Relaxed structures: C2/c GdNbO4(010) on I4/mmm CaO2(001)

2 cells of GdNbO4(010) on 5 of CaO2(001), with [102] along [120]; the film is strained by +3.9% and −4.7% in the plane and +0.9% along its normal. The learned potential PET-MAD placed the film on the substrate, for up to three pairs of terminations. DFT then relaxed up to 6 Å on each side of the interface, with the rest of the substrate held and the rest of the film rigid, and the same atoms of each slab alone.

The interface (30 Ca, 16 Gd, 16 Nb and 124 O atoms), relaxed in r2SCAN+rVV10:
186
Lattice="3.2731 6.5462 0 -6.5462 3.2731 0 0 0 56" pbc="T T F"
O -3.276 3.264 7.199
O -0.002 3.264 7.199
O -3.276 6.537 7.199
O -0.003 6.537 7.199
O -3.276 9.81 7.199
Ca -1.639 1.629 8.021
Ca -4.912 4.902 8.021
Ca -1.639 4.902 8.021
Ca 1.634 4.902 8.021
Ca -1.639 8.175 8.021
O -3.273 3.267 8.708
O 0 3.267 8.708
O -3.273 6.54 8.708
O 0 6.54 8.708
O -3.273 9.813 8.708
O -1.651 1.641 10.561
O -4.924 4.914 10.561
O -1.651 4.914 10.561
O 1.622 4.914 10.561
O -1.651 8.188 10.561
Ca -3.283 3.274 11.322
Ca -0.01 3.274 11.322
Ca -3.283 6.547 11.322
Ca -0.01 6.547 11.322
Ca 3.264 6.547 11.322
O -1.637 1.637 12.058
O -4.91 4.91 12.058
O -1.637 4.91 12.058
O 1.637 4.91 12.058
O -1.637 8.183 12.058
O 0 0 13.872
O -3.273 3.273 13.872
O 0 3.273 13.872
O -3.273 6.546 13.872
O 0 6.546 13.872
Ca -1.637 1.637 14.623
Ca -4.91 4.91 14.623
Ca -1.637 4.91 14.623
Ca 1.637 4.91 14.623
Ca -1.637 8.183 14.623
O 0 0 15.375
O -3.273 3.273 15.375
O 0 3.273 15.375
O -3.273 6.546 15.375
O 0 6.546 15.375
O -1.637 1.637 17.189
O -4.91 4.91 17.189
O -1.637 4.91 17.189
O 1.637 4.91 17.189
O -1.637 8.183 17.189
Ca 0 0 17.94
Ca -3.273 3.273 17.94
Ca 0 3.273 17.94
Ca -3.273 6.546 17.94
Ca 0 6.546 17.94
O -1.637 1.637 18.692
O -4.91 4.91 18.692
O -1.637 4.91 18.692
O 1.637 4.91 18.692
O -1.637 8.183 18.692
O 0 0 20.506
O -3.273 3.273 20.506
O 0 3.273 20.506
O -3.273 6.546 20.506
O 0 6.546 20.506
Ca -4.893 4.935 21.066
Ca -1.638 4.886 21.092
Ca -1.63 8.17 21.283
Ca -1.638 1.685 21.377
Ca 1.648 4.851 21.4
O -3.317 3.311 22.008
O 0.006 3.267 22.005
O -6.47 3.373 21.994
O -3.233 6.478 22.002
O -0.033 6.485 21.99
O 1.599 5.079 23.742
O -1.914 1.92 23.808
O -1.925 7.805 23.849
Ca 0.076 6.637 24.312
Ca -3.211 9.723 24.284
O -4.809 4.886 24.83
O -1.422 4.923 25.066
O -1.467 1.513 25.181
O 1.753 4.923 25.209
O -1.522 8.246 25.227
Ca -3.095 3.248 25.332
Ca -3.121 6.555 25.367
Ca 0.162 3.211 25.72
O -4.66 4.919 26.326
O -1.548 4.604 26.52
O -0.657 1.775 27.646
O -3.509 2.633 27.606
O -2.633 6.942 27.636
O 1.08 4.481 27.662
Gd -5.334 3.891 28.411
Gd -0.802 5.657 28.463
Nb -2.08 2.237 28.699
Nb -4.054 7.323 28.737
O -1.717 3.937 29.528
O -4.426 5.599 29.508
O 0.52 7.203 29.497
O -3.385 8.925 29.512
O -0.414 1.691 30.319
O -4.15 2.986 30.303
O 0.809 4.606 30.319
O -2.018 6.58 30.312
Nb 0.184 3.149 31.314
Gd -3.087 4.779 31.314
Gd 1.83 6.426 31.316
Nb -1.451 8.064 31.299
O -1.309 3.636 32.315
O -4.863 5.935 32.307
O 0.05 7.592 32.294
O -2.948 8.531 32.303
O -0.516 1.134 33.123
O -4.02 3.529 33.125
O 0.89 5.165 33.125
O -2.152 6.043 33.123
Gd -2.269 2.328 34.073
Nb -5.542 3.965 34.125
Nb -0.633 5.601 34.125
Gd -3.906 7.238 34.073
O -1.132 4.062 35.079
O -5.045 5.503 35.081
O -0.135 7.14 35.081
O -2.768 8.972 35.079
O -0.954 1.413 35.864
O -3.587 3.244 35.866
O 1.322 4.88 35.866
O -2.591 6.322 35.864
Nb -3.089 4.784 36.82
Nb 1.82 6.42 36.82
Gd 0.185 3.146 36.871
Gd -1.452 8.056 36.871
O -1.566 4.344 37.817
O -4.607 5.228 37.822
O 0.302 6.864 37.822
O -3.203 9.254 37.817
O -0.747 1.892 38.68
O -3.789 2.77 38.678
O 1.121 4.407 38.678
O -2.384 6.802 38.68
Gd -5.542 3.965 39.628
Gd -0.633 5.601 39.628
Nb -2.269 2.328 39.68
Nb -3.906 7.238 39.68
O -1.771 3.867 40.636
O -4.405 5.699 40.634
O 0.505 7.335 40.634
O -3.408 8.777 40.636
O -0.314 1.607 41.42
O -4.228 3.049 41.419
O 0.682 4.686 41.419
O -1.951 6.517 41.42
Nb 0.184 3.147 42.375
Gd -3.088 4.783 42.426
Gd 1.821 6.419 42.426
Nb -1.453 8.057 42.375
O -1.334 3.591 43.377
O -4.839 5.981 43.372
O 0.07 7.617 43.372
O -2.971 8.501 43.377
O -0.516 1.149 44.186
O -4.022 3.513 44.188
O 0.888 5.149 44.188
O -2.152 6.059 44.186
Gd -2.27 2.328 45.159
Nb -5.543 3.965 45.173
Nb -0.634 5.601 45.173
Gd -3.907 7.238 45.159
O -1.157 4.079 46.129
O -5.021 5.486 46.13
O -0.111 7.123 46.13
O -2.794 8.988 46.129
O -0.914 1.465 46.951
O -3.635 3.192 46.951
O 1.275 4.829 46.951
O -2.551 6.375 46.951
Gd 0.179 3.147 47.853
Nb -3.096 4.784 47.857
Nb 1.814 6.42 47.857
Gd -1.457 8.057 47.853
O -1.658 4.193 48.832
O -4.534 5.376 48.831
O 0.376 7.013 48.831
O -3.295 9.103 48.832

The strained slab of C2/c GdNbO4(010) alone (16 Gd, 16 Nb and 64 O atoms), relaxed in r2SCAN+rVV10:
96
Lattice="3.2731 6.5462 0 -6.5462 3.2731 0 0 0 34.56" pbc="T T F"
O -0.858 1.742 6.647
O -3.677 2.903 6.647
O 1.232 4.54 6.647
O -2.495 6.652 6.647
Gd -5.54 3.96 7.582
Gd -0.631 5.597 7.582
Nb -2.267 2.323 7.657
Nb -3.904 7.233 7.657
O -1.705 3.917 8.552
O -4.466 5.641 8.554
O 0.444 7.277 8.553
O -3.342 8.826 8.552
O -0.355 1.63 9.348
O -4.179 3.017 9.349
O 0.731 4.653 9.349
O -1.991 6.54 9.349
Nb 0.19 3.141 10.312
Gd -3.084 4.778 10.349
Gd 1.826 6.414 10.349
Nb -1.447 8.051 10.312
O -1.306 3.605 11.321
O -4.859 5.953 11.321
O 0.051 7.59 11.321
O -2.943 8.514 11.321
O -0.511 1.127 12.154
O -4.016 3.522 12.156
O 0.894 5.158 12.156
O -2.148 6.037 12.154
Gd -2.265 2.322 13.104
Gd -3.901 7.231 13.104
Nb -5.538 3.958 13.156
Nb -0.628 5.595 13.156
O -1.127 4.055 14.109
O -5.04 5.497 14.112
O -0.13 7.133 14.112
O -2.764 8.965 14.109
O -0.95 1.406 14.895
O -3.583 3.237 14.896
O 1.327 4.873 14.896
O -2.586 6.315 14.895
Gd 0.189 3.139 15.902
Nb -3.085 4.777 15.851
Nb 1.825 6.413 15.851
Gd -1.447 8.049 15.902
O -1.562 4.337 16.848
O -3.198 9.247 16.848
O -4.603 5.221 16.853
O 0.307 6.857 16.853
O -0.742 1.885 17.71
O -3.784 2.764 17.709
O 1.125 4.4 17.709
O -2.379 6.795 17.71
Nb -2.265 2.322 18.711
Gd -5.538 3.958 18.659
Gd -0.628 5.595 18.659
Nb -3.901 7.231 18.711
O -1.767 3.86 19.667
O -4.4 5.692 19.664
O 0.51 7.328 19.664
O -3.403 8.77 19.667
O -4.223 3.042 20.45
O 0.687 4.679 20.45
O -0.31 1.6 20.451
O -1.946 6.51 20.451
Nb 0.188 3.14 21.405
Nb -1.448 8.05 21.405
Gd -3.084 4.776 21.457
Gd 1.826 6.412 21.457
O -1.33 3.584 22.408
O -4.835 5.974 22.403
O 0.075 7.611 22.403
O -2.966 8.494 22.408
O -0.511 1.142 23.216
O -4.017 3.506 23.218
O 0.892 5.143 23.218
O -2.148 6.052 23.216
Gd -2.266 2.322 24.19
Nb -5.539 3.958 24.204
Nb -0.629 5.594 24.204
Gd -3.902 7.231 24.19
O -1.153 4.072 25.16
O -5.016 5.48 25.161
O -0.107 7.116 25.161
O -2.789 8.982 25.16
O -0.91 1.459 25.982
O -3.63 3.186 25.981
O 1.279 4.822 25.981
O -2.546 6.368 25.982
Gd 0.184 3.14 26.884
Nb -3.092 4.777 26.887
Nb 1.818 6.414 26.887
Gd -1.453 8.05 26.884
O -1.654 4.186 27.862
O -4.529 5.37 27.862
O 0.38 7.006 27.862
O -3.29 9.096 27.862
